Relaxed structures: R3c BiAlO3(11-20) on Pnma Sb2S3(100)

2 cells of BiAlO3(11-20) on 2 of Sb2S3(100), with [2-201] along [010]; the film is strained by +4.2% and +1.0% in the plane and −0.7% along its normal. The learned potential PET-MAD placed the film on the substrate, for up to three pairs of terminations. DFT then relaxed up to 6 Å on each side of the interface, with the rest of the substrate held and the rest of the film rigid, and the same atoms of each slab alone.

The strained slab of R3c BiAlO3(11-20) alone (28 Al, 28 Bi and 84 O atoms), relaxed in r2SCAN+rVV10:
140
Lattice="7.6777 0 0 0 11.2201 0 0 0 32" pbc="T T F"
O 4.498 0.824 6.881
O 4.656 3.496 6.889
O 4.498 6.434 6.88
O 4.656 9.106 6.889
O 1.862 0.107 7.162
O 1.863 5.716 7.162
Bi 2.757 1.978 7.554
Bi 2.758 7.588 7.554
Bi 5.983 2.138 7.796
Al 4.835 4.954 7.796
Bi 5.983 7.747 7.795
Al 4.835 10.564 7.796
O 6.578 5.328 8.076
O 6.577 10.938 8.077
Al 0.631 5.452 8.338
Al 0.631 11.062 8.338
O 4.348 1.772 9.197
O 4.348 7.382 9.197
O 1.054 4.083 9.345
O 1.054 9.693 9.345
O 0.913 1.283 9.395
O 0.913 6.893 9.394
O 4.387 4.482 9.476
O 4.387 10.092 9.477
O 6.46 3.012 10.428
O 6.461 8.623 10.427
Al 0.7 2.69 10.569
Al 0.701 8.3 10.569
Al 4.49 2.825 10.681
Bi 2.471 5.192 10.737
Al 4.49 8.435 10.681
Bi 2.471 10.802 10.737
Bi 6.305 5.212 10.778
Bi 6.305 10.823 10.778
O 2.641 2.982 11.008
O 2.642 8.593 11.008
O 0.573 4.496 11.89
O 0.573 10.106 11.889
O 4.765 1.463 11.958
O 4.765 7.073 11.958
O 0.608 1.666 12.146
O 4.757 4.277 12.057
O 0.608 7.277 12.147
O 4.757 9.888 12.056
O 2.624 0.217 13.18
O 2.624 5.827 13.18
Al 0.66 0.019 13.35
Bi 6.255 2.476 13.326
Al 0.66 5.629 13.35
Bi 6.255 8.086 13.326
Al 4.499 0.018 13.354
Bi 2.419 2.478 13.375
Al 4.499 5.628 13.354
Bi 2.419 8.088 13.375
O 6.461 0.215 13.525
O 6.461 5.825 13.525
O 4.464 1.654 14.547
O 4.464 7.264 14.547
O 0.891 4.266 14.629
O 0.891 9.876 14.629
O 0.901 1.465 14.731
O 0.901 7.075 14.731
O 4.465 4.46 14.815
O 4.465 10.07 14.815
O 6.463 3.022 15.838
O 6.463 8.632 15.838
Al 0.661 2.823 16.012
Al 4.499 2.824 16.008
Bi 2.416 5.281 15.984
Bi 6.258 5.283 16.033
Al 0.661 8.433 16.012
Al 4.499 8.434 16.008
Bi 2.416 10.891 15.984
Bi 6.258 10.893 16.033
O 2.623 3.02 16.183
O 2.623 8.63 16.183
O 0.625 4.459 17.205
O 0.625 10.069 17.205
O 4.73 1.461 17.287
O 4.73 7.071 17.287
O 4.74 4.27 17.389
O 4.74 9.88 17.389
O 0.626 1.655 17.473
O 0.626 7.265 17.473
O 2.624 0.217 18.496
O 2.624 5.827 18.496
Bi 6.255 2.476 18.642
Bi 6.255 8.086 18.642
Al 0.66 0.019 18.666
Al 4.499 0.018 18.67
Bi 2.419 2.478 18.691
Al 0.66 5.629 18.666
Al 4.499 5.628 18.67
Bi 2.419 8.088 18.691
O 6.461 0.215 18.841
O 6.461 5.825 18.841
O 4.464 1.654 19.863
O 4.464 7.264 19.863
O 0.9 4.275 19.972
O 0.9 9.886 19.972
O 0.937 1.458 20.058
O 4.424 4.468 20.113
O 0.937 7.068 20.058
O 4.424 10.078 20.113
O 6.476 2.95 21.024
O 6.476 8.56 21.024
Bi 2.457 5.219 21.239
Bi 2.457 10.829 21.239
Al 0.654 2.815 21.337
Bi 6.299 5.199 21.303
Al 0.654 8.425 21.337
Bi 6.299 10.81 21.303
Al 4.56 2.69 21.436
Al 4.56 8.3 21.436
O 2.647 3.008 21.602
O 2.647 8.618 21.602
O 0.553 4.455 22.543
O 0.553 10.065 22.543
O 4.747 1.242 22.561
O 4.747 6.852 22.561
O 4.929 4.057 22.7
O 4.929 9.667 22.7
O 0.532 1.758 22.81
O 0.532 7.369 22.81
Al 4.489 5.452 23.668
Al 4.489 11.062 23.668
O 2.746 5.305 23.885
O 2.746 10.915 23.885
Bi 2.186 2.093 24.177
Al 1.011 4.92 24.207
Bi 2.186 7.703 24.177
Al 1.011 10.53 24.207
Bi 6.633 2.019 24.486
Bi 6.633 7.629 24.486
O 5.57 0.225 24.939
O 5.57 5.835 24.939
O 0.641 0.784 25.096
O 0.867 3.458 25.129
O 0.641 6.394 25.096
O 0.867 9.069 25.129
